Relaxed structures from a DFT study of Th at the coincidence interface of Ir(111) with TiN(001)

They can include metastable forms and reference structures, such as a clean host or a free molecule. Learned potentials proposed many of the starting structures, and made any amorphous part.

A periodic cell (Ir95N44ThTi44), relaxed in r2SCAN with the first 38 atoms held:
184
Lattice="-2.7187 9.4178 0 -10.8748 0 0 0.2571 1.3973 22.3014" pbc="T T T"
N -5.937 3.401 18.472
N -7.629 5.966 18.516
N -6.96 10.257 18.512
N -11.836 6.86 18.606
N -2.69 9.404 18.612
N -8.371 1.734 18.723
N -9.361 8.602 18.7
Ti -6.284 1.342 18.767
Ti -10.405 1.964 18.813
N -1.811 2.458 18.809
Ti -3.92 2.897 18.772
Ti -7.946 3.894 18.773
N -10.057 4.355 18.791
Ti -1.383 4.905 18.84
N -3.48 5.051 18.765
Ti -5.589 5.459 18.767
Ti -9.641 6.406 18.839
Ti -3.129 7.415 18.84
N -5.197 7.61 18.753
Ti -7.311 8.134 18.844
Ti -11.398 8.884 18.81
Ti -4.929 9.83 18.854
Ir -3.888 4.589 20.838
Ir -7.953 2.192 20.867
Ir -2.466 2.212 20.887
Ir -9.377 4.56 20.905
Ir -5.247 6.966 20.889
Ir -9.305 9.245 20.907
Ir -5.199 2.216 21.119
Ir -6.604 4.586 21.119
Ir -7.972 6.931 21.127
Ir -6.56 9.273 21.144
Ir -10.712 6.916 21.18
Ir -2.5 6.92 21.243
Ir -12.048 9.262 21.243
Ir -3.856 9.263 21.194
Ir -10.679 2.202 21.27
Ir -1.155 4.558 21.277
Ir -8.269 2.354 0.937
Ir -9.62 9.418 0.924
Ir -5.51 2.387 0.972
Ir -2.817 2.366 1.031
Ir -9.617 4.712 1.026
Ir -6.868 4.728 0.985
Ir -4.182 4.733 0.999
Ir -8.253 7.075 1.003
Ir -5.517 7.098 1.028
Ir -6.869 9.471 0.992
Ir -10.939 2.377 1.11
Ir -1.43 4.715 1.13
Ir -10.956 7.096 1.078
Ir -2.794 7.066 1.119
Ir -4.164 9.433 1.082
Ir -12.308 9.451 1.094
Ir -6.883 1.589 3.19
Ir -4.191 1.594 3.223
Ir -1.45 1.592 3.242
Ir -8.231 3.939 3.2
Ir -5.538 3.94 3.202
Ir -2.828 3.935 3.246
Ir -9.589 6.305 3.244
Ir -6.892 6.297 3.195
Ir -4.191 6.285 3.242
Ir -8.25 8.66 3.18
Ir -5.545 8.656 3.228
Ir -9.572 1.596 3.27
Ir -10.935 3.95 3.287
Ir -12.298 6.294 3.276
Ir -10.939 8.664 3.253
Ir -2.793 8.654 3.254
Ir -5.556 0.818 5.448
Ir -2.809 0.814 5.409
Ir -0.075 0.812 5.446
Ir -9.579 3.134 5.448
Ir -4.187 3.162 5.436
Ir -1.443 3.171 5.443
Ir -5.554 5.511 5.435
Ir -2.802 5.514 5.426
Ir -12.33 7.898 5.435
Ir -6.893 7.892 5.391
Ir -4.168 7.867 5.404
Ir -8.231 0.805 5.506
Ir -6.903 3.155 5.476
Ir -10.948 5.526 5.49
Ir -8.247 5.508 5.459
Ir -9.601 7.878 5.475
Ir -10.956 2.379 7.614
Ir -2.802 2.375 7.601
Ir -4.175 4.743 7.601
Ir -8.225 7.091 7.644
Ir -5.544 7.112 7.583
Ir -2.819 7.099 7.6
Ir -4.169 9.424 7.589
Ir -6.889 9.469 7.59
Ir -5.533 2.391 7.669
Ir -9.596 4.7 7.67
Ir -6.907 4.734 7.682
Ir -1.448 4.742 7.65
Ir -11 7.107 7.675
Ir -12.314 9.449 7.717
Ir -9.599 9.43 7.74
Ir -8.212 2.384 7.828
Ir -4.125 1.596 9.838
Ir -1.451 1.568 9.817
Ir -11.045 3.863 9.848
Ir -5.483 3.945 9.835
Ir -2.802 3.934 9.824
Ir -4.186 6.305 9.832
Ir -5.558 8.652 9.794
Ir -2.889 8.652 9.841
Ir -9.681 1.596 9.896
Ir -6.784 6.286 9.859
Ir -1.597 6.278 9.856
Ir -8.194 8.732 9.873
Th -9.623 6.321 10.104
Ir -6.807 1.543 10.162
Ir -8.207 3.842 10.331
Ir -11.109 8.722 10.266
Ti -1.761 2.655 12.115
Ti -3.435 5.12 12.113
Ti -5.11 7.599 12.111
N -6.311 1.275 12.331
Ti -8.459 1.708 12.285
Ti -5.832 3.31 12.284
Ti -2.793 9.55 12.297
Ti -6.796 10.098 12.274
N -8.023 3.827 12.415
Ti -7.488 5.951 12.449
Ti -11.969 6.87 12.392
Ti -9.349 8.63 12.397
N -11.471 8.966 12.369
Ti -10.216 4.165 12.468
N -9.74 6.376 12.473
N -7.189 8.055 12.546
N -4.796 9.813 12.548
N -10.566 2.176 12.566
N -3.805 2.997 12.567
N -1.387 4.681 12.624
N -5.501 5.532 12.569
N -3.079 7.221 12.588
N -5.906 3.39 14.446
N -6.896 10.248 14.449
Ti -6.298 1.272 14.475
N -8.402 1.698 14.468
Ti -3.76 2.935 14.487
Ti -8.029 3.825 14.469
Ti -5.481 5.498 14.525
N -7.629 5.962 14.485
Ti -9.754 6.422 14.492
N -11.862 6.839 14.5
Ti -3.094 7.311 14.532
Ti -7.246 8.099 14.493
N -9.372 8.543 14.475
Ti -11.498 8.973 14.495
N -2.71 9.406 14.483
Ti -4.801 9.835 14.519
Ti -10.525 2.108 14.578
N -1.733 2.54 14.61
N -10.136 4.271 14.558
Ti -1.378 4.727 14.571
N -3.441 5.105 14.606
N -5.157 7.679 14.577
Ti -5.922 3.366 16.547
N -6.304 1.269 16.59
Ti -8.389 1.694 16.598
N -3.816 2.974 16.645
N -8.03 3.827 16.592
N -5.53 5.546 16.644
Ti -7.666 6.014 16.577
Ti -11.813 6.868 16.617
N -7.272 8.11 16.648
Ti -9.366 8.584 16.568
N -11.466 8.989 16.621
Ti -2.726 9.412 16.628
Ti -6.909 10.197 16.585
N -10.506 2.138 16.712
Ti -10.13 4.257 16.68
N -1.345 4.68 16.734
Ti -3.442 5.129 16.706
N -9.742 6.419 16.654
N -3.092 7.252 16.692
Ti -5.184 7.669 16.674
N -4.818 9.808 16.682
Ti -1.72 2.557 16.755

A periodic cell (Ir95N44ThTi44), relaxed in r2SCAN with the first 38 atoms held:
184
Lattice="-2.7187 9.4178 0 -10.8748 0 0 0.2571 1.3973 22.3014" pbc="T T T"
N -5.937 3.401 18.472
N -7.629 5.966 18.516
N -6.96 10.257 18.512
N -11.836 6.86 18.606
N -2.69 9.404 18.612
N -8.371 1.734 18.723
N -9.361 8.602 18.7
Ti -6.284 1.342 18.767
Ti -10.405 1.964 18.813
N -1.811 2.458 18.809
Ti -3.92 2.897 18.772
Ti -7.946 3.894 18.773
N -10.057 4.355 18.791
Ti -1.383 4.905 18.84
N -3.48 5.051 18.765
Ti -5.589 5.459 18.767
Ti -9.641 6.406 18.839
Ti -3.129 7.415 18.84
N -5.197 7.61 18.753
Ti -7.311 8.134 18.844
Ti -11.398 8.884 18.81
Ti -4.929 9.83 18.854
Ir -3.888 4.589 20.838
Ir -7.953 2.192 20.867
Ir -2.466 2.212 20.887
Ir -9.377 4.56 20.905
Ir -5.247 6.966 20.889
Ir -9.305 9.245 20.907
Ir -5.199 2.216 21.119
Ir -6.604 4.586 21.119
Ir -7.972 6.931 21.127
Ir -6.56 9.273 21.144
Ir -10.712 6.916 21.18
Ir -2.5 6.92 21.243
Ir -12.048 9.262 21.243
Ir -3.856 9.263 21.194
Ir -10.679 2.202 21.27
Ir -1.155 4.558 21.277
Ir -8.263 2.35 0.939
Ir -9.614 9.41 0.924
Ir -5.505 2.381 0.971
Ir -2.813 2.358 1.028
Ir -9.614 4.71 1.027
Ir -6.865 4.725 0.985
Ir -4.177 4.728 0.995
Ir -8.246 7.072 1.001
Ir -5.51 7.097 1.028
Ir -6.864 9.465 0.997
Ir -10.935 2.375 1.114
Ir -1.429 4.709 1.125
Ir -10.95 7.09 1.075
Ir -2.788 7.061 1.123
Ir -12.302 9.445 1.09
Ir -4.158 9.429 1.085
Ir -6.875 1.579 3.186
Ir -4.179 1.583 3.224
Ir -8.224 3.933 3.199
Ir -5.529 3.93 3.194
Ir -2.82 3.924 3.242
Ir -9.576 6.3 3.24
Ir -6.882 6.294 3.193
Ir -4.176 6.284 3.235
Ir -5.538 8.648 3.241
Ir -8.238 8.652 3.188
Ir -9.569 1.593 3.268
Ir -1.441 1.58 3.251
Ir -10.924 3.938 3.286
Ir -12.288 6.292 3.269
Ir -10.931 8.653 3.252
Ir -2.784 8.65 3.257
Ir -8.213 0.766 5.445
Ir -2.801 0.798 5.421
Ir -6.879 3.146 5.447
Ir -4.174 3.149 5.435
Ir -1.431 3.157 5.438
Ir -5.515 5.519 5.389
Ir -2.787 5.507 5.413
Ir -6.902 7.868 5.44
Ir -4.146 7.861 5.41
Ir -10.934 0.81 5.455
Ir -5.542 0.804 5.46
Ir -9.573 3.156 5.482
Ir -10.954 5.534 5.452
Ir -8.235 5.504 5.46
Ir -12.294 7.867 5.471
Ir -9.59 7.856 5.494
Ir -2.796 2.366 7.606
Ir -6.85 4.728 7.628
Ir -4.155 4.74 7.582
Ir -1.433 4.737 7.616
Ir -5.51 7.089 7.584
Ir -2.79 7.065 7.614
Ir -4.149 9.415 7.594
Ir -6.883 9.455 7.61
Ir -8.224 2.326 7.669
Ir -10.942 2.384 7.653
Ir -5.535 2.381 7.682
Ir -9.611 4.735 7.672
Ir -8.234 7.049 7.684
Ir -12.302 9.421 7.663
Ir -10.928 7.092 7.809
Ir -9.589 9.426 7.772
Ir -4.114 1.549 9.82
Ir -1.43 1.568 9.817
Ir -2.768 3.936 9.838
Ir -4.167 6.288 9.809
Ir -2.871 8.619 9.85
Ir -5.527 8.656 9.81
Ir -9.672 1.494 9.862
Ir -11.05 3.905 9.857
Ir -5.365 3.917 9.855
Ir -12.389 6.266 9.855
Ir -6.822 6.372 9.851
Ir -8.193 8.607 9.882
Th -8.182 3.92 10.095
Ir -11.061 8.664 10.178
Ir -6.756 1.475 10.275
Ir -9.682 6.35 10.34
Ti -1.763 2.652 12.111
Ti -3.436 5.132 12.121
Ti -5.11 7.582 12.117
Ti -11.934 6.895 12.304
Ti -9.36 8.552 12.269
N -11.486 8.961 12.35
Ti -2.803 9.55 12.272
Ti -6.802 10.091 12.286
N -6.32 1.275 12.356
Ti -8.477 1.644 12.415
Ti -5.796 3.339 12.361
Ti -7.597 6.084 12.437
N -9.76 6.422 12.424
N -8.074 3.844 12.466
Ti -10.292 4.248 12.489
N -7.226 8.07 12.521
N -10.588 2.189 12.594
N -3.809 3.003 12.568
N -1.394 4.7 12.611
N -5.507 5.554 12.579
N -3.084 7.226 12.581
N -4.805 9.831 12.551
N -6.903 10.25 14.449
Ti -6.297 1.258 14.456
N -8.414 1.699 14.491
Ti -3.755 2.934 14.506
N -5.917 3.403 14.453
Ti -8.054 3.852 14.487
Ti -5.497 5.513 14.502
N -7.645 5.972 14.484
Ti -9.775 6.439 14.478
N -11.868 6.846 14.49
Ti -3.099 7.312 14.514
Ti -7.257 8.12 14.513
N -9.387 8.556 14.455
Ti -11.495 8.956 14.511
N -2.718 9.407 14.485
Ti -4.804 9.828 14.517
Ti -10.548 2.113 14.572
N -1.74 2.546 14.619
N -10.15 4.284 14.561
Ti -1.377 4.751 14.585
N -3.451 5.118 14.604
N -5.165 7.685 14.564
Ti -5.941 3.387 16.545
N -6.307 1.268 16.578
Ti -8.392 1.697 16.581
N -3.817 2.978 16.644
N -8.037 3.832 16.625
N -5.538 5.55 16.643
Ti -7.663 6.02 16.574
N -9.747 6.432 16.619
Ti -11.833 6.881 16.623
N -7.279 8.114 16.649
Ti -9.371 8.579 16.589
N -11.47 8.986 16.63
Ti -2.73 9.407 16.632
Ti -6.912 10.199 16.583
N -10.512 2.143 16.715
Ti -10.127 4.259 16.678
N -1.356 4.683 16.735
Ti -3.445 5.129 16.702
N -3.092 7.256 16.688
Ti -5.187 7.666 16.672
N -4.821 9.81 16.682
Ti -1.723 2.56 16.759

A periodic cell (Ir95N44ThTi44), relaxed in r2SCAN with the first 38 atoms held:
184
Lattice="-2.7187 9.4178 0 -10.8748 0 0 0.2571 1.3973 22.3014" pbc="T T T"
N -5.937 3.401 18.472
N -7.629 5.966 18.516
N -6.96 10.257 18.512
N -11.836 6.86 18.606
N -2.69 9.404 18.612
N -8.371 1.734 18.723
N -9.361 8.602 18.7
Ti -6.284 1.342 18.767
Ti -10.405 1.964 18.813
N -1.811 2.458 18.809
Ti -3.92 2.897 18.772
Ti -7.946 3.894 18.773
N -10.057 4.355 18.791
Ti -1.383 4.905 18.84
N -3.48 5.051 18.765
Ti -5.589 5.459 18.767
Ti -9.641 6.406 18.839
Ti -3.129 7.415 18.84
N -5.197 7.61 18.753
Ti -7.311 8.134 18.844
Ti -11.398 8.884 18.81
Ti -4.929 9.83 18.854
Ir -3.888 4.589 20.838
Ir -7.953 2.192 20.867
Ir -2.466 2.212 20.887
Ir -9.377 4.56 20.905
Ir -5.247 6.966 20.889
Ir -9.305 9.245 20.907
Ir -5.199 2.216 21.119
Ir -6.604 4.586 21.119
Ir -7.972 6.931 21.127
Ir -6.56 9.273 21.144
Ir -10.712 6.916 21.18
Ir -2.5 6.92 21.243
Ir -12.048 9.262 21.243
Ir -3.856 9.263 21.194
Ir -10.679 2.202 21.27
Ir -1.155 4.558 21.277
Ir -8.265 2.359 0.938
Ir -9.617 9.419 0.927
Ir -5.506 2.392 0.968
Ir -2.814 2.368 1.035
Ir -9.613 4.714 1.025
Ir -6.865 4.732 0.984
Ir -4.18 4.738 1
Ir -8.248 7.077 1.002
Ir -5.515 7.102 1.033
Ir -6.867 9.47 0.991
Ir -10.937 2.382 1.111
Ir -1.427 4.715 1.13
Ir -10.951 7.095 1.077
Ir -2.789 7.067 1.122
Ir -4.164 9.436 1.078
Ir -12.305 9.455 1.096
Ir -6.882 1.593 3.184
Ir -4.187 1.597 3.211
Ir -1.449 1.591 3.236
Ir -8.226 3.944 3.205
Ir -5.537 3.947 3.202
Ir -2.827 3.944 3.239
Ir -9.582 6.307 3.243
Ir -6.889 6.302 3.203
Ir -4.186 6.292 3.244
Ir -8.248 8.658 3.184
Ir -5.544 8.653 3.233
Ir -9.567 1.601 3.267
Ir -10.921 3.949 3.29
Ir -12.296 6.302 3.277
Ir -10.939 8.665 3.256
Ir -2.789 8.654 3.258
Ir -5.53 0.836 5.402
Ir -2.819 0.81 5.403
Ir -0.096 0.834 5.413
Ir -4.184 3.169 5.429
Ir -1.449 3.168 5.424
Ir -5.551 5.516 5.439
Ir -2.805 5.522 5.426
Ir -6.912 7.877 5.438
Ir -4.162 7.869 5.415
Ir -8.224 0.818 5.488
Ir -9.577 3.165 5.497
Ir -6.897 3.16 5.476
Ir -10.941 5.498 5.458
Ir -8.249 5.51 5.485
Ir -12.307 7.891 5.473
Ir -9.597 7.87 5.47
Ir -10.972 2.399 7.625
Ir -2.805 2.373 7.592
Ir -4.163 4.745 7.599
Ir -1.447 4.736 7.607
Ir -5.537 7.111 7.596
Ir -2.798 7.095 7.63
Ir -6.901 9.479 7.593
Ir -4.176 9.45 7.577
Ir -5.543 2.385 7.691
Ir -6.893 4.721 7.688
Ir -10.963 7.067 7.673
Ir -8.259 7.083 7.701
Ir -9.564 9.427 7.666
Ir -12.343 9.472 7.653
Ir -8.223 2.374 7.779
Ir -9.578 4.751 7.798
Ir -4.102 1.586 9.809
Ir -1.429 1.604 9.816
Ir -2.79 3.926 9.819
Ir -5.451 3.991 9.841
Ir -1.541 6.234 9.848
Ir -6.843 6.307 9.845
Ir -4.181 6.304 9.807
Ir -2.972 8.647 9.832
Ir -5.56 8.653 9.825
Ir -9.655 1.691 9.9
Ir -11.038 3.946 9.871
Ir -8.165 8.651 9.87
Th -11.048 8.705 10.132
Ir -8.168 3.911 10.23
Ir -9.568 6.222 10.202
Ir -6.708 1.649 10.271
Ti -3.463 5.104 12.076
Ti -5.125 7.567 12.148
Ti -1.732 2.67 12.154
Ti -6.795 10.117 12.248
N -6.311 1.263 12.349
Ti -5.843 3.368 12.306
Ti -10.177 4.268 12.278
Ti -7.618 5.973 12.275
Ti -2.779 9.543 12.296
Ti -8.455 1.766 12.37
N -8.048 3.849 12.376
N -9.74 6.4 12.377
Ti -11.984 6.732 12.499
N -7.221 8.053 12.522
Ti -9.247 8.483 12.542
N -11.471 8.944 12.476
N -4.792 9.825 12.548
N -10.546 2.178 12.566
N -3.812 2.99 12.556
N -1.395 4.7 12.608
N -5.512 5.523 12.566
N -3.084 7.176 12.598
Ti -6.291 1.286 14.448
N -5.916 3.4 14.44
N -6.895 10.248 14.45
N -8.403 1.704 14.484
Ti -3.761 2.944 14.483
Ti -8.058 3.863 14.484
N -10.132 4.277 14.534
Ti -5.514 5.492 14.491
N -7.643 5.954 14.461
Ti -9.739 6.37 14.507
N -11.862 6.822 14.524
Ti -3.121 7.296 14.54
Ti -7.229 8.094 14.514
N -9.366 8.536 14.515
Ti -11.507 8.974 14.499
N -2.716 9.408 14.489
Ti -4.793 9.843 14.504
Ti -10.523 2.13 14.559
N -1.729 2.545 14.589
Ti -1.36 4.696 14.588
N -3.451 5.095 14.618
N -5.163 7.673 14.55
Ti -5.923 3.371 16.547
N -6.303 1.272 16.581
Ti -8.393 1.692 16.593
N -3.817 2.97 16.642
N -8.032 3.833 16.592
N -5.537 5.548 16.64
Ti -7.655 6.017 16.587
N -9.738 6.413 16.631
Ti -11.829 6.866 16.611
N -7.268 8.107 16.65
Ti -9.366 8.58 16.557
Ti -2.715 9.405 16.632
Ti -6.908 10.206 16.588
N -10.505 2.143 16.71
Ti -10.129 4.252 16.696
N -1.346 4.674 16.736
Ti -3.447 5.123 16.7
N -3.092 7.252 16.692
Ti -5.186 7.667 16.671
N -11.47 8.988 16.655
N -4.819 9.808 16.677
Ti -1.721 2.553 16.753

A periodic cell (Ir95N44ThTi44), relaxed in r2SCAN with the first 38 atoms held:
184
Lattice="-2.7187 9.4178 0 -10.8748 0 0 0.2571 1.3973 22.3014" pbc="T T T"
N -5.937 3.401 18.472
N -7.629 5.966 18.516
N -6.96 10.257 18.512
N -11.836 6.86 18.606
N -2.69 9.404 18.612
N -8.371 1.734 18.723
N -9.361 8.602 18.7
Ti -6.284 1.342 18.767
Ti -10.405 1.964 18.813
N -1.811 2.458 18.809
Ti -3.92 2.897 18.772
Ti -7.946 3.894 18.773
N -10.057 4.355 18.791
Ti -1.383 4.905 18.84
N -3.48 5.051 18.765
Ti -5.589 5.459 18.767
Ti -9.641 6.406 18.839
Ti -3.129 7.415 18.84
N -5.197 7.61 18.753
Ti -7.311 8.134 18.844
Ti -11.398 8.884 18.81
Ti -4.929 9.83 18.854
Ir -3.888 4.589 20.838
Ir -7.953 2.192 20.867
Ir -2.466 2.212 20.887
Ir -9.377 4.56 20.905
Ir -5.247 6.966 20.889
Ir -9.305 9.245 20.907
Ir -5.199 2.216 21.119
Ir -6.604 4.586 21.119
Ir -7.972 6.931 21.127
Ir -6.56 9.273 21.144
Ir -10.712 6.916 21.18
Ir -2.5 6.92 21.243
Ir -12.048 9.262 21.243
Ir -3.856 9.263 21.194
Ir -10.679 2.202 21.27
Ir -1.155 4.558 21.277
Ir -8.264 2.345 0.936
Ir -9.614 9.407 0.926
Ir -5.506 2.378 0.972
Ir -2.81 2.352 1.024
Ir -9.615 4.706 1.026
Ir -6.861 4.723 0.982
Ir -4.174 4.724 0.995
Ir -8.246 7.064 1
Ir -5.512 7.09 1.032
Ir -6.866 9.457 0.997
Ir -10.937 2.372 1.112
Ir -1.428 4.704 1.132
Ir -10.95 7.085 1.072
Ir -2.785 7.056 1.123
Ir -12.304 9.443 1.096
Ir -4.157 9.422 1.082
Ir -6.877 1.573 3.186
Ir -4.178 1.574 3.214
Ir -1.439 1.568 3.249
Ir -8.224 3.924 3.192
Ir -5.53 3.926 3.192
Ir -2.817 3.922 3.237
Ir -9.581 6.288 3.24
Ir -6.881 6.283 3.197
Ir -4.181 6.274 3.244
Ir -8.24 8.641 3.185
Ir -5.536 8.636 3.237
Ir -9.567 1.579 3.272
Ir -10.924 3.936 3.286
Ir -12.292 6.287 3.276
Ir -10.936 8.647 3.252
Ir -2.785 8.637 3.267
Ir -5.532 0.796 5.437
Ir -2.806 0.785 5.414
Ir -6.886 3.136 5.446
Ir -4.153 3.154 5.393
Ir -1.427 3.152 5.428
Ir -5.541 5.49 5.434
Ir -2.781 5.498 5.422
Ir -9.588 7.819 5.431
Ir -4.151 7.844 5.417
Ir -6.901 7.851 5.436
Ir -10.937 0.793 5.455
Ir -8.219 0.782 5.487
Ir -9.592 3.162 5.45
Ir -10.934 5.509 5.507
Ir -8.241 5.478 5.47
Ir -12.289 7.863 5.486
Ir -10.944 2.373 7.623
Ir -5.504 2.373 7.641
Ir -2.788 2.364 7.576
Ir -4.147 4.715 7.587
Ir -1.436 4.708 7.631
Ir -5.524 7.077 7.59
Ir -2.791 7.057 7.615
Ir -6.892 9.438 7.612
Ir -4.162 9.408 7.597
Ir -8.25 2.36 7.679
Ir -6.881 4.681 7.668
Ir -8.242 7.044 7.656
Ir -12.298 9.427 7.705
Ir -9.57 9.38 7.653
Ir -9.56 4.728 7.815
Ir -10.938 7.082 7.807
Ir -4.019 1.518 9.806
Ir -1.427 1.575 9.832
Ir -2.795 3.905 9.817
Ir -5.471 4.001 9.842
Ir -4.179 6.296 9.82
Ir -5.551 8.588 9.801
Ir -2.894 8.618 9.829
Ir -9.703 1.532 9.874
Ir -11.024 3.885 9.856
Ir -1.555 6.222 9.856
Ir -6.841 6.257 9.854
Ir -8.2 8.53 9.883
Th -6.799 1.535 10.126
Ir -8.31 3.983 10.229
Ir -11.129 8.556 10.234
Ir -9.719 6.286 10.267
Ti -3.409 5.145 12.084
Ti -1.75 2.667 12.169
Ti -5.142 7.572 12.164
Ti -2.802 9.534 12.216
Ti -10.202 4.268 12.276
Ti -7.631 5.967 12.275
Ti -11.935 6.859 12.329
Ti -6.843 10.11 12.278
N -8.065 3.838 12.386
N -9.746 6.396 12.394
Ti -9.366 8.495 12.352
N -11.489 8.976 12.372
N -6.327 1.296 12.458
Ti -5.777 3.484 12.466
N -7.245 8.07 12.524
N -4.819 9.827 12.544
Ti -8.575 1.767 12.555
N -10.572 2.197 12.574
N -3.817 3.049 12.579
N -1.378 4.712 12.606
N -5.499 5.528 12.568
N -3.08 7.243 12.575
Ti -6.285 1.259 14.47
N -8.423 1.711 14.53
Ti -3.735 2.957 14.52
N -5.921 3.42 14.478
Ti -8.075 3.902 14.492
N -10.141 4.293 14.546
Ti -5.504 5.548 14.528
N -7.651 5.971 14.455
Ti -9.763 6.404 14.493
N -11.863 6.843 14.484
Ti -3.095 7.309 14.512
N -5.17 7.685 14.541
Ti -7.266 8.089 14.488
N -9.387 8.544 14.466
Ti -11.509 8.951 14.488
N -2.722 9.413 14.488
Ti -4.81 9.821 14.493
N -6.902 10.254 14.455
Ti -10.556 2.131 14.585
N -1.737 2.554 14.591
Ti -1.36 4.752 14.556
N -3.44 5.127 14.615
Ti -5.923 3.381 16.54
N -6.306 1.267 16.615
Ti -8.394 1.695 16.573
N -3.818 2.98 16.643
N -8.043 3.845 16.6
N -5.537 5.556 16.645
Ti -7.669 6.027 16.586
N -9.746 6.425 16.622
Ti -11.828 6.879 16.62
N -7.28 8.113 16.642
Ti -9.37 8.589 16.58
N -11.474 8.985 16.625
Ti -2.731 9.4 16.636
Ti -6.923 10.198 16.587
N -10.517 2.149 16.718
Ti -10.141 4.262 16.703
N -1.346 4.684 16.73
Ti -3.441 5.143 16.702
N -3.093 7.261 16.689
Ti -5.187 7.672 16.668
N -4.822 9.812 16.676
Ti -1.723 2.556 16.755

A periodic cell (Ir95N44ThTi44), relaxed in r2SCAN with the first 38 atoms held:
184
Lattice="-2.7187 9.4178 0 -10.8748 0 0 0.2571 1.3973 22.3014" pbc="T T T"
N -5.937 3.401 18.472
N -7.629 5.966 18.516
N -6.96 10.257 18.512
N -11.836 6.86 18.606
N -2.69 9.404 18.612
N -8.371 1.734 18.723
N -9.361 8.602 18.7
Ti -6.284 1.342 18.767
Ti -10.405 1.964 18.813
N -1.811 2.458 18.809
Ti -3.92 2.897 18.772
Ti -7.946 3.894 18.773
N -10.057 4.355 18.791
Ti -1.383 4.905 18.84
N -3.48 5.051 18.765
Ti -5.589 5.459 18.767
Ti -9.641 6.406 18.839
Ti -3.129 7.415 18.84
N -5.197 7.61 18.753
Ti -7.311 8.134 18.844
Ti -11.398 8.884 18.81
Ti -4.929 9.83 18.854
Ir -3.888 4.589 20.838
Ir -7.953 2.192 20.867
Ir -2.466 2.212 20.887
Ir -9.377 4.56 20.905
Ir -5.247 6.966 20.889
Ir -9.305 9.245 20.907
Ir -5.199 2.216 21.119
Ir -6.604 4.586 21.119
Ir -7.972 6.931 21.127
Ir -6.56 9.273 21.144
Ir -10.712 6.916 21.18
Ir -2.5 6.92 21.243
Ir -12.048 9.262 21.243
Ir -3.856 9.263 21.194
Ir -10.679 2.202 21.27
Ir -1.155 4.558 21.277
Ir -8.268 2.349 0.933
Ir -9.617 9.408 0.933
Ir -5.507 2.384 0.97
Ir -2.815 2.359 1.026
Ir -9.617 4.705 1.025
Ir -6.864 4.726 0.982
Ir -4.177 4.729 1
Ir -8.249 7.067 1.002
Ir -5.513 7.094 1.034
Ir -6.867 9.465 1.002
Ir -10.939 2.374 1.114
Ir -1.425 4.71 1.129
Ir -10.956 7.089 1.077
Ir -2.788 7.061 1.125
Ir -12.309 9.447 1.098
Ir -4.16 9.429 1.079
Ir -6.883 1.579 3.176
Ir -4.182 1.586 3.223
Ir -1.44 1.576 3.249
Ir -8.228 3.932 3.199
Ir -5.532 3.934 3.195
Ir -2.817 3.926 3.241
Ir -9.585 6.296 3.235
Ir -6.884 6.288 3.197
Ir -8.241 8.647 3.183
Ir -5.536 8.641 3.232
Ir -9.572 1.596 3.276
Ir -10.929 3.941 3.297
Ir -12.293 6.286 3.281
Ir -4.18 6.279 3.254
Ir -2.788 8.643 3.264
Ir -10.944 8.655 3.259
Ir -5.545 0.797 5.429
Ir -2.805 0.789 5.412
Ir -6.89 3.146 5.436
Ir -4.172 3.139 5.41
Ir -1.434 3.15 5.444
Ir -5.536 5.507 5.44
Ir -2.794 5.5 5.438
Ir -4.158 7.849 5.425
Ir -6.91 7.87 5.413
Ir -10.943 0.802 5.46
Ir -8.213 0.81 5.48
Ir -9.573 3.159 5.499
Ir -10.938 5.515 5.512
Ir -8.247 5.5 5.456
Ir -12.289 7.874 5.46
Ir -9.599 7.863 5.457
Ir -10.945 2.379 7.641
Ir -5.52 2.358 7.6
Ir -2.802 2.352 7.604
Ir -6.874 4.712 7.623
Ir -4.168 4.726 7.637
Ir -1.464 4.714 7.635
Ir -8.256 7.088 7.619
Ir -5.532 7.077 7.64
Ir -2.801 7.062 7.648
Ir -12.29 9.444 7.641
Ir -6.901 9.447 7.6
Ir -4.172 9.401 7.596
Ir -10.937 7.107 7.734
Ir -9.599 9.426 7.744
Ir -8.198 2.375 7.788
Ir -9.562 4.741 7.801
Ir -4.174 1.58 9.825
Ir -1.423 1.556 9.849
Ir -5.591 3.833 9.751
Ir -2.756 3.876 9.81
Ir -12.26 6.233 9.795
Ir -7.018 6.233 9.75
Ir -5.566 8.698 9.796
Ir -2.806 8.734 9.756
Ir -9.607 1.554 9.873
Ir -11.006 3.892 9.861
Ir -8.232 8.609 9.866
Ir -6.861 1.493 10.197
Ir -11.03 8.614 10.183
Ir -8.272 3.869 10.26
Ir -9.637 6.251 10.315
Th -4.225 6.293 10.317
Ti -1.705 2.572 12.144
Ti -2.799 9.533 12.222
Ti -4.142 0.817 12.292
N -6.333 1.298 12.332
Ti -8.483 1.725 12.277
Ti -5.878 3.355 12.267
Ti -10.218 4.241 12.326
Ti -7.614 5.995 12.272
Ti -11.966 6.899 12.277
Ti -9.34 8.574 12.278
N -11.5 8.953 12.328
N -8.03 3.856 12.375
N -9.75 6.408 12.398
N -5.459 5.585 12.506
N -3.136 7.206 12.522
N -7.274 8.108 12.522
N -10.551 2.178 12.58
N -3.789 2.96 12.583
N -1.35 4.652 12.623
Ti -5.269 7.827 12.613
N -4.821 9.855 12.583
Ti -3.322 4.899 12.669
N -5.936 3.407 14.431
N -7.653 5.969 14.446
Ti -9.766 6.411 14.443
N -9.404 8.567 14.446
Ti -6.348 1.309 14.463
N -8.415 1.705 14.457
Ti -8.067 3.862 14.456
N -10.12 4.278 14.537
Ti -5.584 5.491 14.485
N -11.859 6.836 14.471
Ti -3.055 7.332 14.524
Ti -7.323 8.175 14.524
Ti -11.491 8.955 14.478
N -2.707 9.41 14.479
N -6.926 10.258 14.469
Ti -10.505 2.095 14.563
N -1.721 2.545 14.636
Ti -3.77 2.869 14.575
Ti -1.3 4.702 14.62
N -3.437 5.093 14.625
N -5.187 7.709 14.587
Ti -4.79 9.883 14.58
Ti -5.946 3.416 16.542
N -6.316 1.271 16.584
Ti -8.389 1.691 16.593
N -8.036 3.837 16.585
N -5.548 5.549 16.633
Ti -7.659 6.032 16.578
N -9.744 6.428 16.608
Ti -11.839 6.883 16.613
Ti -5.189 7.665 16.623
Ti -9.379 8.571 16.582
N -11.47 8.99 16.616
Ti -2.715 9.39 16.634
Ti -6.94 10.219 16.588
N -10.502 2.144 16.713
N -3.821 2.975 16.656
Ti -10.126 4.269 16.695
N -1.335 4.679 16.745
Ti -3.447 5.119 16.656
N -3.086 7.26 16.682
N -7.295 8.114 16.652
N -4.819 9.817 16.698
Ti -1.705 2.544 16.764
